Relaxed structures: amorphous Si80B20 oxynitride with 11% N

A learned potential made each cell by melting and quenching, and DFT then relaxed it at 0 K.

A cell of the glass, with its volume free (B7N7O58Si29), relaxed in r2SCAN+rVV10:
101
Lattice="11.3558 0 0 0 11.3558 0 0 0 11.3558" pbc="T T T"
O 10.056 0.412 0.109
N 3.997 6.558 0.147
O 0.141 2.653 0.267
O 8.865 2.74 0.328
Si 7.277 3.029 0.27
O 3.343 9.315 0.341
Si 3.552 10.952 0.324
O 6.405 1.686 0.457
O 1.936 4.643 0.468
O 8.337 8.783 0.454
O 5.951 8.43 0.573
Si 10.171 1.891 0.769
Si 4.366 8.135 0.834
Si 2.989 5.602 1.202
B 7.183 8.522 1.166
O 6.948 4.252 1.264
O 3.452 0.155 1.865
O 2.155 6.667 2.114
O 3.844 4.691 2.229
O 10.295 1.856 2.367
O 4.092 7.997 2.453
O 7.302 8.334 2.509
O 4.756 2.303 2.79
Si 7.387 4.542 2.804
O 8.239 5.917 2.918
B 2.92 7.462 2.936
Si 4.269 0.785 3.099
O 8.277 3.296 3.283
Si 4.593 3.809 3.352
O 5.559 11.19 3.424
Si 9.766 2.749 3.601
Si 8.019 7.385 3.594
O 6.018 4.526 3.655
O 10.684 4.06 3.865
O 2.54 7.621 4.224
O 9.346 8.122 4.172
O 3.372 0.873 4.465
O 9.615 1.722 4.827
O 3.823 3.723 4.772
O 6.997 7.067 4.817
O 7.455 0.763 4.904
O 1.532 4.901 4.916
Si 6.297 11.007 4.859
Si 11.287 4.868 5.149
O 6.98 9.581 5.173
O 10.838 6.448 5.326
O 0.317 9.031 5.301
Si 10.395 8.009 5.409
B 8.486 1.393 5.515
O 4.693 8.335 5.47
Si 3.318 7.526 5.634
Si 2.884 4.615 5.724
Si 6.279 8.212 5.691
Si 3.605 0.298 5.966
O 3.668 6.004 6.032
O 5.13 11.08 5.992
O 2.358 10.663 6.203
N 10.841 4.047 6.543
Si 1.367 9.429 6.505
O 2.333 8.146 6.755
N 8.429 1.833 6.909
O 9.717 8.489 6.857
O 6.108 2.492 7.023
O 2.55 3.919 7.145
O 9.664 11.146 7.141
O 3.718 1.311 7.24
O 6.525 7.873 7.232
B 7.426 2.801 7.287
B 10.477 4.947 7.384
B 9.2 0.968 7.717
O 7.73 4.026 7.843
O 0.458 9.738 7.812
Si 10.18 9.749 7.827
Si 5.004 1.905 8.052
O 10.193 5.92 8.193
Si 2.989 3.895 8.692
Si 6.247 7.475 8.748
O 4.399 3.153 8.883
O 5.743 0.961 9.131
O 9.391 1.167 9.066
O 3.185 5.419 9.228
N 5.973 5.826 9.197
Si 7.206 4.672 9.252
O 4.712 7.851 9.252
O 7.554 8.013 9.493
N 9.597 9.794 9.467
N 1.893 3.001 9.715
Si 9.994 5.831 9.82
Si 4.4 6.317 9.846
O 8.521 5.244 10.026
O 6.784 3.421 10.148
B 2.278 1.721 10.186
Si 9.202 11.325 10.154
O 11.197 4.903 10.323
Si 8.858 8.484 10.303
O 10.004 7.322 10.395
O 7.633 11.187 10.51
Si 6.206 0.561 10.641
N 2.637 0.591 10.673
Si 0.917 3.838 10.888
O 5.109 10.948 11.234
